Relaxed surfaces of BaCu2GeTe4 (Ama2)

Miller indices refer to the conventional cell with roughly a = 11.8 Å, b = 11.7 Å, c = 7.0 Å. A slab's termination, or an adsorbate's site, needn't be the most stable one. Unless it was free, the lattice is the bulk crystal's, which may come from another functional.

A (110) slab (6 Ba, 12 Cu, 6 Ge and 24 Te atoms), relaxed in r2SCAN+rVV10:
48
Lattice="6.9103 0 0 0 16.7466 0 0 0 27.2258" pbc="T T F"
Te 1.399 6.841 7.812
Te 1.7 15.232 7.862
Te 5.316 1.242 7.983
Te 4.986 9.637 8.084
Cu 3.479 7.692 8.875
Cu 3.704 16.145 9.067
Ge 6.834 8.291 9.353
Ge 0.115 16.565 9.384
Ba 6.841 4.097 9.455
Ba 3.376 12.557 9.453
Cu 4.082 1.585 10.183
Cu 4.042 9.315 10.622
Te 5.103 6.833 10.772
Te 5.321 15.191 10.825
Te 1.664 1.383 10.887
Te 1.545 9.731 10.899
Te 5.109 11.064 12.118
Te 5.136 2.625 12.221
Te 1.73 5.522 12.191
Te 1.737 13.87 12.217
Cu 0.687 3.125 12.656
Cu 0.662 11.496 12.653
Ge 3.423 4.087 13.586
Ba 6.694 8.226 13.613
Ge 3.423 12.366 13.64
Ba 3.494 16.599 13.613
Cu 0.662 4.956 14.573
Cu 0.687 13.327 14.57
Te 1.737 2.582 15.009
Te 1.73 10.93 15.035
Te 5.136 13.827 15.005
Te 5.109 5.388 15.108
Te 1.545 6.722 16.327
Te 1.664 15.07 16.339
Te 5.321 1.261 16.401
Te 5.103 9.62 16.454
Cu 4.042 7.138 16.604
Cu 4.082 14.867 17.043
Ba 3.376 3.895 17.773
Ba 6.841 12.355 17.77
Ge 0.115 16.634 17.842
Ge 6.834 8.161 17.873
Cu 3.704 0.308 18.159
Cu 3.479 8.76 18.351
Te 4.986 6.815 19.142
Te 5.316 15.211 19.243
Te 1.7 1.22 19.364
Te 1.399 9.611 19.414

A (131) slab (8 Ba, 16 Cu, 8 Ge and 32 Te atoms), relaxed in r2SCAN+rVV10 with the first 26 atoms held:
64
Lattice="11.9631 0 0 5.9756 12.2337 0 0 0 28.1796" pbc="T T F"
Te 8.819 5.978 11.529
Te 3.996 1.857 12.065
Te 7.965 1.859 12.058
Te 4.945 7.951 12.141
Te 12.904 7.955 12.129
Te 11.888 3.862 12.568
Te 8.819 9.942 12.695
Cu 2.039 0.243 12.776
Ba 5.848 4.68 12.865
Cu 10.934 6.323 12.899
Cu 2.039 2.829 13.536
Cu 10.934 8.91 13.66
Ba 5.848 10.31 14.52
Ge 4.476 1.115 14.589
Ge 13.449 7.233 14.584
Te 11.888 11.159 14.713
Te 2.843 5.005 14.839
Te 1.989 0.886 15.368
Te 9.983 0.884 15.375
Te 6.928 6.982 15.439
Te 10.932 6.978 15.451
Te 5.913 2.889 15.878
Te 14.806 8.969 16.005
Cu 14.002 11.504 16.086
Ba 11.836 3.707 16.175
Cu 4.958 5.35 16.209
Te 14.795 6.901 8.049
Te 5.621 0.834 8.179
Ba 6.157 12.204 8.204
Ge 13.499 8.972 8.449
Te 1.876 2.909 8.547
Te 11.011 8.899 8.596
Te 9.931 2.701 8.768
Te 6.851 8.815 8.802
Ge 4.33 2.773 9.128
Te 5.86 4.826 9.195
Te 14.822 10.983 9.279
Cu 7.719 1.367 9.474
Ba 11.865 5.619 9.588
Cu 4.853 7.199 9.565
Cu 7.946 3.833 10.252
Cu 4.897 9.825 10.297
Ba 11.808 11.225 11.185
Ge 10.445 2.095 11.304
Ge 7.451 8.209 11.272
Te 17.803 12.103 11.506
Cu 8.089 1.956 16.846
Cu 4.971 7.95 16.951
Ge 10.496 0.142 17.913
Cu 1.923 0.537 17.948
Ge 7.344 6.279 17.939
Ba 11.902 9.366 17.921
Cu 10.565 6.324 18.125
Te 5.877 10.138 18.123
Te 8.834 4.061 18.287
Cu 8.334 10.315 18.541
Te 13.93 12.206 18.645
Te 4.829 6.041 18.752
Te 12.963 5.996 18.888
Te 10.049 12.063 19.061
Ba 5.684 2.723 19.216
Cu 11.272 4.176 19.158
Te 8.877 7.943 19.242
Te 12.041 1.768 19.25
